Relaxed structures from a DFT study of these cases:
- a Si vacancy with added H near the interface of SiO2 on Si(001) (model 3)
- a Si vacancy near the interface of SiO2 on Si(001) (model 3)

They can include metastable forms and reference structures, such as a clean host or a free molecule. Learned potentials proposed many of the starting structures, and made any amorphous part.

A periodic cell (H6O69Si132, charge -3, net moment 1 μB), relaxed in r2SCAN:
207
Lattice="10.8886 0 0 0 10.8886 0 0.5359 0.1607 30.0152" pbc="T T T"
O 2.793 8.17 0.148
O 8.306 2.673 0.249
Si 1.645 7.083 0.65
Si 4.384 4.09 0.677
Si 3.912 9.286 0.66
Si 1.286 1.275 0.771
Si 7.232 1.545 0.817
Si 7.446 7.356 0.824
Si 9.123 9.079 0.785
Si 9.413 3.737 0.873
Si 2.797 5.386 1.876
Si 8.312 5.48 2.003
Si 0.066 8.182 1.998
Si 5.552 8.187 1.97
Si 2.815 10.886 2.005
Si 5.659 2.748 2.085
Si 8.273 10.814 2.125
Si 10.902 2.576 2.213
Si 1.468 4.049 3.348
Si 4.193 6.739 3.296
Si 4.21 1.36 3.36
Si 6.961 4.128 3.444
Si 9.695 6.758 3.409
Si 1.435 9.53 3.385
Si 6.818 9.534 3.443
Si 9.597 1.229 3.56
Si 2.832 2.705 4.712
Si 2.821 8.112 4.668
Si 8.252 8.127 4.703
Si 8.258 2.694 4.793
Si 0.136 5.389 4.759
Si 5.518 5.434 4.752
Si 0.112 10.803 4.847
Si 5.507 10.897 4.79
Si 1.477 1.341 6.111
Si 9.648 4.034 6.125
Si 4.164 4.063 6.118
Si 1.482 6.77 6.103
Si 6.902 6.783 6.103
Si 9.597 9.44 6.143
Si 4.149 9.482 6.085
Si 6.89 1.341 6.157
Si 5.54 2.721 7.476
Si 10.994 2.671 7.485
Si 2.798 5.412 7.504
Si 8.267 5.401 7.455
Si 5.525 8.139 7.454
Si 10.969 8.084 7.482
Si 2.81 10.846 7.455
Si 8.253 10.821 7.502
Si 4.175 1.341 8.789
Si 6.919 4.06 8.85
Si 4.184 6.782 8.846
Si 1.44 9.481 8.813
Si 9.627 1.308 8.85
Si 1.407 4.046 8.875
Si 9.614 6.725 8.866
Si 6.886 9.442 8.869
Si 5.528 10.886 10.144
Si 2.841 2.701 10.165
Si 8.285 2.689 10.213
Si 5.57 5.442 10.203
Si 2.791 8.142 10.199
Si 10.987 10.816 10.205
Si 10.883 5.336 10.289
Si 8.208 8.009 10.251
Si 1.509 1.321 11.507
Si 6.844 1.368 11.523
Si 4.235 4.042 11.525
Si 1.436 6.72 11.543
Si 9.588 9.419 11.522
Si 4.162 9.569 11.511
Si 9.462 4.045 11.762
Si 6.931 6.604 11.751
Si 11.061 2.692 12.83
Si 5.568 8.211 12.784
Si 8.224 10.847 12.801
Si 5.76 2.937 12.934
Si 2.92 5.445 12.883
Si 10.861 7.971 12.89
Si 2.879 10.944 12.937
Si 7.768 4.904 13.585
Si 9.623 1.321 14.066
Si 1.407 9.408 14.068
Si 1.564 4.055 14.208
Si 4.284 6.92 14.209
Si 6.891 9.518 14.225
Si 4.323 1.515 14.269
Si 9.503 6.611 14.369
Si 8.443 2.926 15.299
Si 10.928 10.757 15.34
Si 5.989 5.784 15.409
Si 2.829 8.244 15.487
Si 5.643 0.096 15.602
Si 11.138 5.403 15.608
Si 8.272 8.21 15.644
Si 3.127 3.017 15.686
O 1.132 0.843 16.091
Si 7.372 1.312 16.743
Si 10.182 3.603 16.745
Si 4.383 4.705 16.672
Si 1.874 6.594 16.831
Si 4.051 9.718 16.828
Si 9.432 9.812 16.837
Si 0.925 2.012 17.19
O 2.448 2.6 17.187
Si 6.871 7.168 17.218
O 8.439 0.166 17.312
O 3.182 5.695 17.283
H 3.158 10.631 17.596
O 5.122 4.121 18.021
O 6.861 2.092 18.106
H 9.745 3.935 18.121
O 1.139 7.209 18.175
O 10.046 9.063 18.192
Si 5.39 8.583 18.331
O 0.446 1.246 18.556
Si 6.385 3.479 18.772
O 7.628 4.517 18.92
O 9.588 6.503 18.909
Si 10.669 7.721 18.872
Si 8.004 6.104 19.073
O 6.025 9.844 19.227
O 4.734 7.601 19.513
Si 10.966 1.259 20.111
O 5.863 3.15 20.268
O 11.094 8.151 20.391
O 9.369 1.194 20.472
O 4.679 0.822 20.71
O 0.673 2.625 20.721
O 7.761 6.391 20.698
Si 5.676 10.438 20.683
O 0.724 10.8 20.766
O 3.281 3.003 20.948
Si 4.752 2.384 21.13
Si 4.582 7.725 21.112
Si 10.944 9.44 21.342
O 7.052 10.952 21.349
O 1.623 4.992 21.411
O 3.067 7.309 21.519
O 4.951 9.254 21.542
Si 8.622 0.26 21.575
Si 1.824 3.371 21.552
O 9.354 9.704 21.569
O 5.543 6.73 21.951
Si 7.043 6.158 22.126
Si 2.362 6.102 22.325
O 7.003 4.596 22.6
O 5.241 2.564 22.674
O 0.754 9.16 22.77
O 8.794 0.915 23.043
O 1.623 2.843 23.068
O 3.498 5.266 23.126
O 1.363 6.705 23.44
O 7.739 6.978 23.353
Si 6.227 3.516 23.534
H 2.068 3.276 23.803
Si 0.673 8.072 23.951
O 10.042 7.731 24.303
O 7.234 2.557 24.363
Si 8.108 1.197 24.469
O 5.358 4.331 24.639
Si 3.949 5.11 24.659
Si 8.586 7.218 24.71
O 7.185 10.81 24.922
O 2.766 4.214 25.332
O 4.088 6.56 25.342
O 1.391 8.651 25.261
O 9.322 1.439 25.51
O 8.706 5.817 25.533
O 7.954 8.376 25.664
O 5.439 8.828 25.747
Si 6.883 9.567 25.935
H 2.854 10.6 25.919
O 0.759 2.688 26.152
Si 4.554 7.649 26.449
Si 2.148 9.432 26.458
Si 10.158 2.224 26.644
Si 2.034 3.565 26.626
O 9.351 3.6 26.973
Si 8.962 5.179 27.007
O 3.24 8.372 27.062
O 3.114 2.605 27.342
O 5.28 4.139 27.427
O 6.924 10.188 27.433
O 1.61 4.767 27.603
O 5.405 6.82 27.558
O 1.071 9.934 27.554
O 10.179 6.011 27.705
O 5.357 1.423 27.754
O 7.592 5.335 27.837
O 10.35 1.168 27.859
Si 4.563 2.803 28.037
Si 6.012 5.423 28.135
Si 6.133 0.21 28.528
Si 0.56 5.502 28.599
Si 11.02 10.756 28.597
O 9.917 9.744 29.214
O 1.365 6.696 29.32
O 5.079 10.155 29.313
H 7.68 7.263 29.408
O 7.188 0.914 29.511
O 4.411 3.099 29.613
O 10.874 4.413 29.628
O 5.751 5.327 29.729
H 2.36 2.411 29.832
O 0.994 0.355 29.857

A periodic cell (H6O69Si132, charge -2), relaxed in r2SCAN:
207
Lattice="10.8886 0 0 0 10.8886 0 0.5359 0.1607 30.0152" pbc="T T T"
O 2.793 8.168 0.155
O 8.302 2.675 0.253
Si 1.641 7.076 0.627
Si 3.915 9.289 0.641
Si 1.272 1.265 0.745
Si 4.383 4.092 0.653
Si 7.227 1.538 0.794
Si 7.435 7.351 0.793
Si 9.123 9.08 0.76
Si 9.412 3.747 0.851
Si 2.797 5.384 1.872
Si 8.298 5.484 1.998
Si 0.07 8.177 1.99
Si 5.554 8.181 1.966
Si 2.809 10.889 1.996
Si 5.651 2.744 2.074
Si 8.273 10.816 2.118
Si 10.906 2.587 2.2
Si 1.466 4.055 3.349
Si 4.196 6.734 3.295
Si 4.206 1.357 3.357
Si 6.952 4.123 3.438
Si 9.691 6.758 3.403
Si 1.432 9.532 3.38
Si 6.818 9.534 3.438
Si 9.604 1.232 3.549
Si 2.832 2.706 4.725
Si 2.82 8.114 4.68
Si 8.251 8.128 4.723
Si 8.262 2.691 4.801
Si 0.134 5.396 4.769
Si 5.52 5.431 4.762
Si 5.509 10.897 4.797
Si 0.113 10.806 4.853
Si 1.476 1.342 6.122
Si 9.649 4.037 6.135
Si 4.164 4.064 6.131
Si 1.482 6.773 6.115
Si 6.901 6.78 6.117
Si 4.152 9.483 6.096
Si 6.894 1.338 6.166
Si 9.601 9.446 6.155
Si 5.545 2.721 7.491
Si 10.994 2.671 7.5
Si 2.797 5.413 7.52
Si 8.269 5.403 7.473
Si 5.526 8.139 7.471
Si 10.972 8.088 7.5
Si 2.811 10.848 7.47
Si 8.254 10.822 7.521
Si 4.179 1.342 8.801
Si 1.443 9.483 8.831
Si 9.628 1.31 8.867
Si 1.408 4.047 8.89
Si 6.922 4.061 8.866
Si 9.617 6.726 8.882
Si 4.184 6.782 8.862
Si 6.887 9.442 8.887
Si 2.845 2.702 10.177
Si 8.289 2.692 10.23
Si 5.573 5.444 10.218
Si 2.792 8.143 10.215
Si 10.989 10.818 10.221
Si 5.529 10.887 10.158
Si 10.882 5.334 10.306
Si 8.209 8.005 10.269
Si 1.513 1.322 11.518
Si 6.846 1.369 11.535
Si 4.237 4.043 11.537
Si 9.59 9.418 11.536
Si 4.164 9.57 11.524
Si 1.438 6.719 11.556
Si 9.462 4.048 11.782
Si 6.933 6.6 11.769
Si 11.068 2.696 12.84
Si 5.573 8.213 12.793
Si 8.225 10.849 12.81
Si 5.759 2.935 12.946
Si 2.922 5.446 12.895
Si 10.861 7.968 12.901
Si 2.88 10.944 12.948
Si 7.766 4.899 13.636
Si 9.627 1.324 14.068
Si 1.408 9.407 14.076
Si 1.568 4.057 14.221
Si 4.288 6.923 14.215
Si 6.895 9.52 14.235
Si 4.322 1.515 14.28
Si 9.506 6.612 14.389
Si 8.453 2.932 15.306
Si 10.933 10.761 15.345
Si 5.991 5.789 15.417
Si 2.833 8.245 15.494
Si 5.642 0.096 15.609
Si 11.145 5.406 15.622
Si 3.129 3.015 15.698
Si 8.279 8.217 15.654
O 1.141 0.855 16.078
Si 7.367 1.317 16.747
Si 4.387 4.702 16.681
Si 10.189 3.607 16.757
Si 1.88 6.598 16.841
Si 4.05 9.721 16.834
Si 9.439 9.821 16.847
Si 0.928 2.008 17.195
O 2.449 2.602 17.197
Si 6.877 7.171 17.221
O 8.443 0.178 17.306
O 3.192 5.702 17.282
H 3.155 10.637 17.596
O 5.127 4.126 18.029
O 6.86 2.096 18.106
H 9.746 3.935 18.131
O 1.145 7.217 18.18
O 10.05 9.069 18.198
Si 5.389 8.584 18.334
O 0.443 1.225 18.546
Si 6.389 3.482 18.78
O 7.635 4.518 18.916
O 9.593 6.507 18.905
Si 10.673 7.726 18.88
Si 8.011 6.104 19.074
O 6.028 9.845 19.224
O 4.734 7.599 19.509
Si 10.969 1.255 20.105
O 5.871 3.151 20.274
O 11.096 8.152 20.398
O 9.371 1.192 20.464
O 4.682 0.823 20.706
O 0.678 2.627 20.692
O 7.762 6.394 20.694
Si 5.678 10.439 20.682
O 0.728 10.801 20.769
O 3.285 3.007 20.941
Si 4.753 2.384 21.13
Si 4.58 7.726 21.109
Si 10.948 9.443 21.348
O 7.055 10.952 21.346
O 1.622 4.994 21.395
Si 1.823 3.372 21.534
O 3.064 7.312 21.513
O 4.953 9.253 21.538
Si 8.624 0.262 21.57
O 9.358 9.707 21.575
O 5.54 6.726 21.945
Si 7.04 6.157 22.12
Si 2.36 6.101 22.312
O 7.003 4.597 22.597
O 5.238 2.565 22.675
O 0.757 9.162 22.776
O 8.794 0.926 23.036
O 1.612 2.842 23.048
O 3.497 5.264 23.113
O 7.736 6.981 23.345
O 1.364 6.7 23.433
Si 6.226 3.518 23.53
H 2.07 3.266 23.78
Si 0.673 8.065 23.947
O 10.043 7.72 24.302
O 7.231 2.561 24.366
Si 8.103 1.2 24.459
O 5.358 4.337 24.635
Si 3.946 5.11 24.643
Si 8.583 7.216 24.698
O 7.181 10.81 24.908
O 2.767 4.209 25.319
O 4.075 6.558 25.337
O 1.386 8.637 25.266
O 9.312 1.432 25.511
O 8.694 5.812 25.524
O 7.954 8.373 25.657
O 5.436 8.826 25.731
Si 6.882 9.563 25.913
H 2.842 10.601 25.91
O 0.755 2.683 26.144
Si 4.551 7.649 26.433
Si 2.147 9.428 26.449
Si 10.154 2.222 26.632
Si 2.032 3.56 26.606
O 9.353 3.598 26.974
Si 8.957 5.176 26.992
O 3.246 8.378 27.062
O 3.108 2.603 27.334
O 5.278 4.137 27.42
O 6.921 10.181 27.417
O 5.405 6.822 27.546
O 1.611 4.763 27.59
O 1.077 9.927 27.559
O 5.355 1.424 27.748
O 10.173 6.012 27.694
O 7.593 5.332 27.838
O 10.351 1.169 27.857
Si 4.557 2.802 28.021
Si 6.01 5.424 28.115
Si 6.135 0.207 28.504
Si 0.558 5.502 28.572
Si 11.011 10.75 28.58
O 9.901 9.735 29.194
O 1.361 6.697 29.303
O 5.084 10.155 29.303
H 7.684 7.275 29.373
O 7.194 0.903 29.494
O 4.402 3.097 29.603
O 10.876 4.42 29.616
O 5.746 5.332 29.715
H 2.345 2.378 29.784
O 0.957 0.333 29.872

A periodic cell (H6O69Si132, charge -1, net moment 1 μB), relaxed in r2SCAN:
207
Lattice="10.8886 0 0 0 10.8886 0 0.5359 0.1607 30.0152" pbc="T T T"
O 2.792 8.194 0.147
O 8.301 2.702 0.242
Si 4.383 4.111 0.639
Si 1.639 7.101 0.609
Si 3.916 9.315 0.624
Si 1.272 1.292 0.725
Si 9.124 9.104 0.745
Si 7.229 1.563 0.779
Si 9.412 3.775 0.834
Si 7.433 7.381 0.772
Si 2.798 5.41 1.854
Si 5.555 8.209 1.948
Si 2.812 0.032 1.976
Si 8.295 5.517 1.974
Si 0.07 8.204 1.975
Si 5.654 2.771 2.063
Si 8.278 10.844 2.103
Si 10.908 2.617 2.181
Si 4.205 1.387 3.339
Si 1.465 4.085 3.331
Si 4.196 6.764 3.273
Si 6.952 4.165 3.416
Si 9.688 6.785 3.384
Si 1.433 9.566 3.357
Si 6.819 9.564 3.417
Si 9.607 1.265 3.53
Si 2.829 2.735 4.707
Si 0.134 5.427 4.748
Si 5.517 5.466 4.746
Si 2.824 8.149 4.652
Si 8.251 8.16 4.703
Si 5.509 0.039 4.775
Si 8.268 2.738 4.771
Si 0.118 10.841 4.832
Si 1.479 1.372 6.109
Si 6.89 1.393 6.121
Si 4.156 4.097 6.112
Si 9.657 4.068 6.12
Si 1.483 6.811 6.083
Si 6.899 6.817 6.098
Si 4.149 9.517 6.074
Si 9.602 9.483 6.128
Si 8.271 5.437 7.447
Si 11.003 2.705 7.492
Si 5.535 2.751 7.465
Si 2.783 5.449 7.497
Si 10.985 8.129 7.467
Si 5.523 8.179 7.452
Si 2.814 10.879 7.46
Si 8.259 10.893 7.462
Si 9.636 1.337 8.848
Si 4.172 1.381 8.793
Si 6.923 4.083 8.826
Si 4.169 6.818 8.834
Si 9.633 6.766 8.835
Si 1.447 9.513 8.82
Si 6.876 9.548 8.814
Si 1.409 4.083 8.892
Si 8.252 8.153 10.132
Si 2.858 2.744 10.188
Si 8.276 2.71 10.2
Si 5.564 5.459 10.166
Si 2.785 8.161 10.212
Si 5.517 10.931 10.16
Si 10.997 10.851 10.213
Si 10.862 5.374 10.3
Si 1.504 1.365 11.515
Si 6.861 1.391 11.539
Si 6.909 6.82 11.507
Si 9.607 9.448 11.532
Si 4.156 9.595 11.517
Si 4.269 4.083 11.555
Si 1.429 6.736 11.559
Si 9.41 4.072 11.754
Si 5.583 8.246 12.804
Si 8.227 10.857 12.811
Si 11.036 2.732 12.858
Si 2.915 5.454 12.897
Si 10.827 7.949 12.909
Si 2.858 0.069 12.954
Si 5.772 2.935 12.977
Si 7.663 4.6 13.988
Si 9.647 1.301 14.076
Si 1.402 9.384 14.081
Si 1.565 4.064 14.236
Si 4.316 6.904 14.194
Si 4.323 1.505 14.304
Si 6.915 9.529 14.253
Si 9.46 6.566 14.415
Si 8.501 2.817 15.441
Si 10.943 10.739 15.371
Si 5.97 5.774 15.472
Si 2.849 8.218 15.486
Si 11.143 5.403 15.642
Si 5.634 10.965 15.633
Si 3.121 3 15.711
Si 8.288 8.209 15.666
O 1.145 0.854 16.08
Si 4.37 4.667 16.721
Si 7.34 1.251 16.832
Si 10.23 3.614 16.824
Si 4.038 9.697 16.841
Si 1.885 6.589 16.859
Si 9.449 9.795 16.881
Si 0.943 1.982 17.226
O 2.461 2.58 17.213
Si 6.897 7.159 17.24
O 3.196 5.69 17.302
O 8.435 0.127 17.357
H 3.134 10.61 17.593
O 5.126 4.08 18.045
O 6.842 2.051 18.172
H 9.789 3.938 18.198
O 1.158 7.212 18.194
O 10.06 9.04 18.219
Si 5.378 8.565 18.343
O 0.457 1.183 18.558
Si 6.387 3.458 18.821
O 7.638 4.495 18.903
O 9.606 6.481 18.912
Si 10.686 7.703 18.91
Si 8.026 6.076 19.093
O 6.021 9.829 19.213
O 4.728 7.577 19.506
Si 10.984 1.227 20.124
O 5.872 3.166 20.316
O 11.103 8.13 20.422
O 9.385 1.163 20.463
O 4.706 0.82 20.705
O 0.691 2.608 20.689
O 7.765 6.368 20.698
Si 5.686 10.424 20.681
O 0.748 10.777 20.783
O 3.288 2.985 20.962
Si 4.573 7.71 21.111
Si 4.758 2.373 21.162
O 7.072 10.915 21.334
O 1.626 4.979 21.396
Si 10.966 9.424 21.377
Si 1.825 3.358 21.547
O 3.058 7.299 21.508
O 4.948 9.24 21.525
Si 8.636 0.243 21.581
O 9.378 9.693 21.602
O 5.54 6.712 21.934
Si 7.037 6.144 22.13
Si 2.362 6.086 22.317
O 7.004 4.586 22.604
O 5.246 2.545 22.704
O 0.783 9.145 22.797
O 8.791 0.935 23.031
O 1.599 2.833 23.059
O 3.509 5.256 23.108
O 7.724 6.983 23.343
O 1.371 6.68 23.443
Si 6.232 3.513 23.551
H 2.049 3.259 23.795
Si 0.677 8.041 23.963
O 10.039 7.701 24.283
O 7.244 2.566 24.385
Si 8.114 1.203 24.464
O 5.364 4.341 24.645
Si 3.952 5.115 24.644
Si 8.579 7.213 24.695
O 7.193 10.812 24.903
O 2.769 4.217 25.314
O 4.081 6.567 25.328
O 1.368 8.601 25.296
O 9.33 1.431 25.506
O 8.68 5.809 25.518
O 7.962 8.376 25.655
O 5.444 8.834 25.72
Si 6.89 9.567 25.908
H 2.828 10.588 25.868
O 0.76 2.699 26.141
Si 4.56 7.659 26.424
Si 2.148 9.424 26.445
Si 10.162 2.232 26.628
Si 2.038 3.573 26.605
O 9.353 3.602 26.971
Si 8.958 5.18 26.986
O 3.259 8.389 27.06
O 3.114 2.614 27.331
O 5.282 4.153 27.418
O 6.929 10.19 27.412
O 5.419 6.835 27.535
O 1.624 4.779 27.589
O 1.097 9.944 27.564
O 5.366 1.441 27.736
O 10.178 6.023 27.673
O 7.603 5.339 27.847
O 10.361 1.185 27.857
Si 4.563 2.816 28.013
Si 6.019 5.439 28.108
Si 6.142 0.223 28.49
Si 0.564 5.523 28.554
Si 11.02 10.764 28.574
O 9.905 9.749 29.181
O 1.358 6.723 29.289
O 5.085 10.177 29.29
H 7.681 7.307 29.352
O 7.197 0.918 29.488
O 4.408 3.108 29.598
O 10.88 4.447 29.607
O 5.747 5.354 29.71
H 2.335 2.399 29.753
O 0.952 0.345 29.879

A periodic cell (H6O69Si132, charge -1, net moment 1 μB), relaxed in r2SCAN:
207
Lattice="10.8886 0 0 0 10.8886 0 0.5359 0.1607 30.0152" pbc="T T T"
O 2.794 8.188 0.147
O 8.301 2.696 0.245
Si 4.389 4.099 0.636
Si 1.643 7.093 0.61
Si 3.917 9.308 0.626
Si 1.273 1.288 0.729
Si 9.128 9.095 0.748
Si 7.231 1.553 0.78
Si 9.411 3.768 0.839
Si 7.435 7.372 0.779
Si 2.801 5.4 1.851
Si 2.811 0.024 1.98
Si 8.296 5.508 1.985
Si 0.073 8.195 1.977
Si 5.555 8.203 1.953
Si 5.654 2.759 2.063
Si 8.279 10.835 2.105
Si 10.905 2.608 2.187
Si 4.204 1.379 3.344
Si 1.464 4.08 3.331
Si 4.194 6.755 3.275
Si 6.948 4.149 3.421
Si 9.69 6.783 3.391
Si 1.432 9.558 3.362
Si 6.818 9.559 3.422
Si 9.602 1.257 3.535
Si 2.827 2.731 4.709
Si 5.515 5.456 4.745
Si 2.821 8.14 4.657
Si 8.251 8.158 4.709
Si 5.508 0.033 4.782
Si 8.259 2.722 4.783
Si 0.134 5.422 4.753
Si 0.114 10.835 4.836
Si 1.472 1.37 6.108
Si 6.884 1.377 6.145
Si 4.154 4.093 6.115
Si 9.647 4.064 6.117
Si 1.48 6.805 6.094
Si 6.899 6.806 6.095
Si 4.148 9.507 6.077
Si 9.597 9.485 6.14
Si 5.525 8.163 7.448
Si 5.529 2.75 7.475
Si 10.99 2.704 7.486
Si 2.786 5.444 7.505
Si 8.264 5.429 7.45
Si 10.976 8.126 7.473
Si 2.809 10.876 7.452
Si 8.251 10.877 7.499
Si 4.162 1.374 8.791
Si 6.912 4.09 8.842
Si 4.18 6.81 8.842
Si 9.621 6.76 8.841
Si 1.44 9.517 8.815
Si 6.873 9.5 8.843
Si 9.625 1.356 8.864
Si 1.403 4.074 8.882
Si 5.514 10.919 10.141
Si 2.837 2.735 10.18
Si 8.251 2.719 10.227
Si 5.551 5.451 10.198
Si 8.242 8.101 10.188
Si 2.794 8.172 10.191
Si 10.992 10.863 10.206
Si 10.88 5.386 10.285
Si 1.484 1.371 11.528
Si 6.821 1.381 11.536
Si 1.456 6.747 11.534
Si 9.602 9.467 11.517
Si 4.135 9.618 11.506
Si 4.257 4.038 11.551
Si 6.893 6.77 11.629
Si 9.441 4.093 11.752
Si 5.545 8.287 12.792
Si 8.201 10.851 12.801
Si 11.017 2.733 12.87
Si 2.924 5.449 12.87
Si 10.912 8.04 12.866
Si 2.861 0.086 12.957
Si 5.759 2.909 12.983
Si 7.853 5.333 13.327
Si 9.603 1.303 14.071
Si 1.432 9.432 14.093
Si 1.578 4.057 14.206
Si 4.311 6.911 14.169
Si 4.336 1.472 14.296
Si 6.904 9.529 14.26
Si 9.588 6.716 14.355
Si 6.072 5.788 15.341
Si 10.922 10.757 15.386
Si 2.847 8.209 15.488
Si 8.466 2.637 15.585
Si 11.149 5.394 15.597
Si 3.132 2.98 15.666
Si 8.304 8.215 15.653
Si 5.636 10.945 15.673
O 1.119 0.891 16.071
Si 4.46 4.631 16.588
Si 10.197 3.638 16.805
Si 1.929 6.536 16.835
Si 4.045 9.658 16.853
Si 9.477 9.745 16.91
Si 7.354 1.118 16.976
Si 0.94 2.024 17.214
O 2.461 2.615 17.181
O 3.286 5.659 17.189
Si 6.93 7.118 17.215
O 8.413 10.856 17.515
H 3.14 10.56 17.621
O 5.231 4.033 17.897
H 9.818 3.993 18.186
O 1.224 7.073 18.222
O 10.176 8.947 18.17
O 6.857 1.961 18.296
Si 5.41 8.525 18.332
O 0.455 1.234 18.552
Si 6.401 3.427 18.81
O 7.662 4.45 18.924
O 9.636 6.43 18.926
Si 10.753 7.617 18.908
Si 8.049 6.036 19.086
O 6.032 9.804 19.198
O 4.778 7.531 19.499
Si 10.971 1.22 20.116
O 5.772 3.241 20.279
O 9.372 1.132 20.45
O 11.151 8.086 20.413
O 4.731 0.823 20.66
O 0.648 2.591 20.731
O 7.765 6.356 20.683
Si 5.687 10.411 20.659
O 0.743 10.752 20.736
O 3.24 2.926 20.999
Si 4.735 2.369 21.145
Si 4.588 7.691 21.1
Si 10.978 9.396 21.343
O 7.071 10.877 21.336
O 1.617 4.961 21.408
O 3.074 7.264 21.481
O 4.924 9.236 21.493
O 9.384 9.647 21.55
Si 8.638 0.197 21.564
Si 1.788 3.338 21.581
O 5.559 6.723 21.952
Si 7.051 6.135 22.122
Si 2.372 6.07 22.311
O 7.009 4.574 22.588
O 5.263 2.524 22.674
O 0.784 9.144 22.775
O 8.812 0.868 23.023
O 1.552 2.842 23.099
O 3.517 5.235 23.102
O 7.756 6.963 23.332
O 1.397 6.688 23.438
Si 6.244 3.49 23.527
H 2.015 3.268 23.827
Si 0.693 8.047 23.95
O 7.267 2.541 24.344
O 10.06 7.696 24.285
Si 8.132 1.177 24.447
O 5.37 4.304 24.63
Si 3.966 5.093 24.636
Si 8.6 7.201 24.69
O 7.203 10.799 24.909
O 2.778 4.212 25.319
O 4.111 6.546 25.316
O 1.387 8.626 25.273
O 9.347 1.423 25.487
O 8.698 5.797 25.513
O 7.973 8.361 25.647
O 5.454 8.821 25.72
Si 6.901 9.551 25.909
H 2.858 10.589 25.898
O 0.772 2.689 26.144
Si 4.571 7.641 26.417
Si 2.164 9.418 26.446
Si 10.17 2.218 26.618
Si 2.049 3.562 26.61
O 9.359 3.587 26.965
Si 8.969 5.166 26.981
O 3.263 8.362 27.048
O 3.126 2.6 27.329
O 5.296 4.138 27.413
O 6.938 10.171 27.415
O 5.426 6.821 27.534
O 1.636 4.762 27.601
O 1.105 9.925 27.565
O 5.379 1.427 27.732
O 10.19 6.007 27.669
O 10.364 1.165 27.843
O 7.614 5.329 27.842
Si 4.576 2.802 28.009
Si 6.03 5.425 28.106
Si 6.151 0.209 28.489
Si 0.571 5.511 28.558
Si 11.028 10.753 28.57
O 9.914 9.74 29.185
O 1.361 6.715 29.29
O 5.09 10.168 29.292
H 7.684 7.294 29.36
O 7.204 0.906 29.488
O 4.419 3.095 29.594
O 10.881 4.441 29.613
O 5.757 5.339 29.707
H 2.343 2.406 29.771
O 0.961 0.347 29.869
